Relaxed structures: Fd-3m Ge(110) on I-42d CuInS2(101)

3 cells of Ge(110) on 2 of CuInS2(101), with [001] along [010]; the film is strained by +3.2% and −2.8% in the plane and +0.5% along its normal. The learned potential PET-MAD placed the film on the substrate, for up to three pairs of terminations. DFT then relaxed up to 6 Å on each side of the interface, with the rest of the substrate held and the rest of the film rigid, and the same atoms of each slab alone.

The interface (Cu20Ge66H6In20S40), relaxed in r2SCAN+rVV10:
152
Lattice="5.4971 0 0 0 12.3887 0 0 0 60.48" pbc="T T F"
S 1.465 2.058 6.786
S 4.213 8.253 6.786
Cu 5.491 0.662 7.422
Cu 2.743 6.857 7.422
Cu 0.31 3.42 8.074
Cu 3.058 9.614 8.074
S 1.242 5.568 8.253
S 3.99 11.762 8.253
In 2.645 1.441 8.834
In 5.393 7.635 8.834
S 4.224 3.237 9.617
S 1.476 9.432 9.617
In 2.75 5.154 10.202
In 0.001 11.348 10.202
S 1.394 0.859 10.941
S 4.143 7.053 10.941
Cu 0.013 2.629 11.424
Cu 2.761 8.823 11.424
S 1.215 4.486 12.035
S 3.963 10.68 12.035
Cu 2.748 0.145 12.651
Cu 0 6.339 12.651
S 4.123 1.927 13.124
S 1.374 8.122 13.124
In 2.748 3.852 13.883
In 0 10.046 13.883
S 4.282 5.705 14.499
S 1.534 11.899 14.499
In 0 1.364 15.114
In 2.748 7.559 15.114
S 1.374 3.289 15.873
S 4.123 9.483 15.873
Cu 0 5.071 16.346
Cu 2.748 11.266 16.346
S 3.963 0.73 16.962
S 1.215 6.925 16.962
Cu 2.748 2.584 17.577
Cu 0 8.778 17.577
S 4.123 4.367 18.05
S 1.374 10.561 18.05
In 0 0.097 18.809
In 2.748 6.291 18.809
S 1.534 1.95 19.425
S 4.282 8.144 19.425
In 0 3.803 20.041
In 2.748 9.998 20.041
S 1.374 5.728 20.799
S 4.123 11.922 20.799
Cu 2.748 1.316 21.272
Cu 0 7.51 21.272
S 3.963 3.17 21.888
S 1.215 9.364 21.888
Cu 2.748 5.023 22.504
Cu 0 11.217 22.504
S 1.374 0.611 22.977
S 4.123 6.806 22.977
In 0 2.536 23.735
In 2.748 8.73 23.735
S 1.534 4.389 24.351
S 4.282 10.584 24.351
In 2.748 0.048 24.967
In 0 6.243 24.967
S 4.101 1.999 25.688
S 1.401 8.133 25.75
Cu 2.73 3.765 26.228
Cu 0.041 9.927 26.156
S 3.965 5.606 26.836
S 1.203 11.798 26.802
Cu 0.038 1.329 27.327
Cu 2.699 7.415 27.541
S 4.103 9.257 27.808
S 1.441 3.018 27.97
In 0.007 4.893 28.648
In 2.835 11.275 28.606
S 4.283 0.766 29.123
S 1.467 6.742 29.379
In 5.296 8.598 29.848
In 2.593 2.295 30.138
S 1.93 10 30.531
S 3.942 4.465 30.594
Ge 4.912 0.088 32.124
Ge 1.079 1.976 32.288
Ge 5.383 4.163 32.373
Ge 1.065 6.342 32.384
Ge 5.19 8.406 32.439
Ge 0.927 10.56 32.545
Ge 2.489 2.113 34.319
Ge 2.511 6.238 34.343
Ge 3.947 0.116 34.376
Ge 3.876 4.19 34.355
Ge 3.775 8.341 34.408
Ge 2.528 10.488 34.391
Ge 5.263 0.104 36.413
Ge 1.138 2.157 36.371
Ge 5.255 4.198 36.379
Ge 1.097 6.267 36.381
Ge 5.253 8.348 36.368
Ge 1.112 10.422 36.385
Ge 3.864 0.087 38.397
Ge 2.512 2.151 38.396
Ge 3.864 4.217 38.397
Ge 2.512 6.281 38.396
Ge 3.864 8.346 38.397
Ge 2.512 10.411 38.396
Ge 5.261 0.087 40.407
Ge 1.116 2.152 40.407
Ge 5.261 4.216 40.407
Ge 1.116 6.282 40.407
Ge 5.261 8.346 40.407
Ge 1.116 10.411 40.407
Ge 3.864 0.087 42.417
Ge 2.512 2.151 42.417
Ge 3.864 4.217 42.417
Ge 2.512 6.281 42.417
Ge 3.864 8.346 42.417
Ge 2.512 10.411 42.417
Ge 5.261 0.087 44.428
Ge 1.116 2.152 44.428
Ge 5.261 4.216 44.428
Ge 1.116 6.282 44.428
Ge 5.261 8.346 44.428
Ge 1.116 10.411 44.428
Ge 3.864 0.087 46.438
Ge 2.512 2.151 46.438
Ge 3.864 4.217 46.438
Ge 2.512 6.281 46.438
Ge 3.864 8.346 46.438
Ge 2.512 10.411 46.438
Ge 5.262 0.091 48.447
Ge 1.118 2.156 48.447
Ge 5.262 4.221 48.447
Ge 1.118 6.285 48.447
Ge 5.262 8.35 48.447
Ge 1.118 10.415 48.447
Ge 3.868 0.093 50.457
Ge 2.511 2.158 50.459
Ge 3.868 4.223 50.457
Ge 2.511 6.287 50.459
Ge 3.868 8.353 50.457
Ge 2.511 10.417 50.459
Ge 5.276 0.098 52.447
Ge 5.276 4.228 52.447
Ge 5.276 8.357 52.447
Ge 1.106 2.163 52.451
Ge 1.106 6.293 52.451
Ge 1.106 10.422 52.451
H 4.34 0.096 53.672
H 2.046 2.16 53.672
H 4.34 4.226 53.672
H 2.046 6.29 53.672
H 4.34 8.355 53.672
H 2.046 10.419 53.672

The strained slab of Fd-3m Ge(110) alone (Ge66H6), relaxed in r2SCAN+rVV10:
72
Lattice="5.4971 0 0 0 12.3887 0 0 0 35.84" pbc="T T F"
Ge 4.961 0.079 7.107
Ge 4.961 4.208 7.107
Ge 4.961 8.338 7.107
Ge 0.646 2.144 7.869
Ge 0.646 6.274 7.868
Ge 0.646 10.404 7.869
Ge 3.867 0.073 9.388
Ge 2.485 2.138 9.447
Ge 3.867 4.203 9.388
Ge 2.485 6.268 9.447
Ge 3.867 8.332 9.388
Ge 2.485 10.397 9.447
Ge 5.212 0.072 11.447
Ge 5.212 4.202 11.447
Ge 5.212 8.331 11.447
Ge 1.08 2.137 11.477
Ge 1.08 6.266 11.477
Ge 1.08 10.396 11.477
Ge 3.837 0.069 13.482
Ge 2.485 2.133 13.481
Ge 3.837 4.199 13.482
Ge 2.485 6.263 13.481
Ge 3.837 8.328 13.482
Ge 2.485 10.393 13.481
Ge 5.234 0.069 15.492
Ge 1.089 2.134 15.492
Ge 5.234 4.198 15.492
Ge 1.089 6.263 15.492
Ge 5.234 8.328 15.492
Ge 1.089 10.393 15.492
Ge 3.837 0.069 17.502
Ge 2.485 2.133 17.502
Ge 3.837 4.199 17.502
Ge 2.485 6.263 17.502
Ge 3.837 8.328 17.502
Ge 2.485 10.393 17.502
Ge 5.234 0.069 19.513
Ge 1.089 2.134 19.513
Ge 5.234 4.198 19.513
Ge 1.089 6.263 19.513
Ge 5.234 8.328 19.513
Ge 1.089 10.393 19.513
Ge 3.837 0.069 21.523
Ge 2.485 2.133 21.523
Ge 3.837 4.199 21.523
Ge 2.485 6.263 21.523
Ge 3.837 8.328 21.523
Ge 2.485 10.393 21.523
Ge 5.235 0.073 23.532
Ge 1.091 2.138 23.532
Ge 5.235 4.202 23.532
Ge 1.091 6.267 23.532
Ge 5.235 8.332 23.532
Ge 1.091 10.397 23.532
Ge 3.841 0.075 25.542
Ge 2.484 2.14 25.544
Ge 3.841 4.205 25.542
Ge 2.484 6.269 25.544
Ge 3.841 8.335 25.542
Ge 2.484 10.399 25.544
Ge 5.248 0.08 27.532
Ge 1.079 2.145 27.536
Ge 5.248 4.21 27.532
Ge 1.079 6.275 27.536
Ge 5.248 8.339 27.532
Ge 1.079 10.404 27.536
H 4.313 0.078 28.757
H 2.018 2.142 28.757
H 4.313 4.207 28.757
H 2.018 6.271 28.757
H 4.313 8.337 28.757
H 2.018 10.401 28.757

The interface (Cu20Ge66H6In20S40), relaxed in r2SCAN+rVV10:
152
Lattice="5.4971 0 0 0 12.3887 0 0 0 60.48" pbc="T T F"
S 1.353 5.666 6.86
S 4.101 11.86 6.86
In 3.139 1.217 8.144
S 4.359 3.288 8.06
In 0.39 7.411 8.144
S 1.611 9.483 8.06
In 2.766 5.019 8.725
In 0.017 11.214 8.725
S 1.266 0.827 9.642
S 4.014 7.021 9.642
Cu 5.394 2.672 10
Cu 2.646 8.867 10
S 1.237 4.461 10.644
S 3.985 10.655 10.644
Cu 2.767 0.115 11.246
Cu 0.018 6.309 11.246
S 4.109 1.922 11.756
S 1.361 8.117 11.756
In 2.748 3.852 12.504
In 0 10.046 12.504
S 4.282 5.705 13.119
S 1.534 11.899 13.119
In 0 1.364 13.735
In 2.748 7.559 13.735
S 1.374 3.289 14.494
S 4.123 9.483 14.494
Cu 0 5.071 14.967
Cu 2.748 11.266 14.967
S 3.963 0.73 15.583
S 1.215 6.925 15.583
Cu 2.748 2.584 16.198
Cu 0 8.778 16.198
S 4.123 4.367 16.671
S 1.374 10.561 16.671
In 0 0.097 17.43
In 2.748 6.291 17.43
S 1.534 1.95 18.046
S 4.282 8.144 18.046
In 0 3.803 18.662
In 2.748 9.998 18.662
S 1.374 5.728 19.42
S 4.123 11.922 19.42
Cu 2.748 1.316 19.893
Cu 0 7.51 19.893
S 3.963 3.17 20.509
S 1.215 9.364 20.509
Cu 2.748 5.023 21.125
Cu 0 11.217 21.125
S 1.374 0.611 21.598
S 4.123 6.806 21.598
In 0 2.536 22.356
In 2.748 8.73 22.356
S 1.534 4.389 22.972
S 4.282 10.584 22.972
In 2.748 0.048 23.588
In 0 6.243 23.588
S 4.123 1.972 24.347
S 1.374 8.167 24.347
Cu 2.748 3.755 24.819
Cu 0 9.95 24.819
S 3.963 5.609 25.435
S 1.215 11.803 25.435
Cu 2.792 7.488 26.03
Cu 5.475 1.256 26.096
S 1.421 2.996 26.557
S 4.159 9.245 26.558
In 0.012 4.917 27.219
In 2.775 11.189 27.268
S 1.559 6.762 27.84
S 4.294 0.623 27.982
In 0.133 8.64 28.512
In 2.705 2.434 28.642
S 4.139 4.419 29.195
S 1.316 10.701 29.248
Cu 2.614 6.079 29.744
Cu 5.194 12.238 30.03
S 3.948 8.028 30.21
Cu 3.174 10.184 30.426
S 1.107 1.775 30.464
Cu 0.176 3.885 30.84
Ge 1.956 5.233 32.005
Ge 3.862 11.865 32.004
Ge 3.819 3.604 32.337
Ge 2.48 1.516 32.364
Ge 3.327 7.417 32.441
Ge 2.525 9.727 32.727
Ge 4.96 11.775 34.249
Ge 0.885 1.449 34.276
Ge 0.931 5.483 34.258
Ge 5.031 7.542 34.28
Ge 4.989 3.485 34.423
Ge 0.775 9.704 34.36
Ge 2.232 1.4 36.33
Ge 2.249 5.539 36.325
Ge 3.621 7.592 36.311
Ge 3.599 11.741 36.31
Ge 3.591 3.463 36.388
Ge 2.253 9.66 36.351
Ge 0.849 1.404 38.351
Ge 4.994 3.469 38.35
Ge 0.849 5.534 38.351
Ge 4.994 7.598 38.35
Ge 0.849 9.663 38.351
Ge 4.994 11.728 38.35
Ge 2.246 1.404 40.361
Ge 3.598 3.469 40.361
Ge 2.246 5.533 40.361
Ge 3.598 7.599 40.361
Ge 2.246 9.663 40.361
Ge 3.598 11.728 40.361
Ge 0.849 1.404 42.372
Ge 4.994 3.469 42.371
Ge 0.849 5.534 42.372
Ge 4.994 7.598 42.371
Ge 0.849 9.663 42.372
Ge 4.994 11.728 42.371
Ge 2.246 1.404 44.382
Ge 3.598 3.469 44.382
Ge 2.246 5.533 44.382
Ge 3.598 7.599 44.382
Ge 2.246 9.663 44.382
Ge 3.598 11.728 44.382
Ge 0.849 1.404 46.392
Ge 4.994 3.469 46.392
Ge 0.849 5.534 46.392
Ge 4.994 7.598 46.392
Ge 0.849 9.663 46.392
Ge 4.994 11.728 46.392
Ge 2.247 1.408 48.401
Ge 3.6 3.473 48.401
Ge 2.247 5.538 48.401
Ge 3.6 7.602 48.401
Ge 2.247 9.667 48.401
Ge 3.6 11.732 48.401
Ge 0.853 1.411 50.411
Ge 4.993 3.475 50.413
Ge 0.853 5.54 50.411
Ge 4.993 7.605 50.413
Ge 0.853 9.67 50.411
Ge 4.993 11.734 50.413
Ge 2.261 1.415 52.401
Ge 3.588 3.48 52.405
Ge 2.261 5.545 52.401
Ge 3.588 7.61 52.405
Ge 2.261 9.675 52.401
Ge 3.588 11.74 52.405
H 1.325 1.413 53.626
H 4.528 3.477 53.626
H 1.325 5.543 53.626
H 4.528 7.607 53.626
H 1.325 9.672 53.626
H 4.528 11.736 53.626
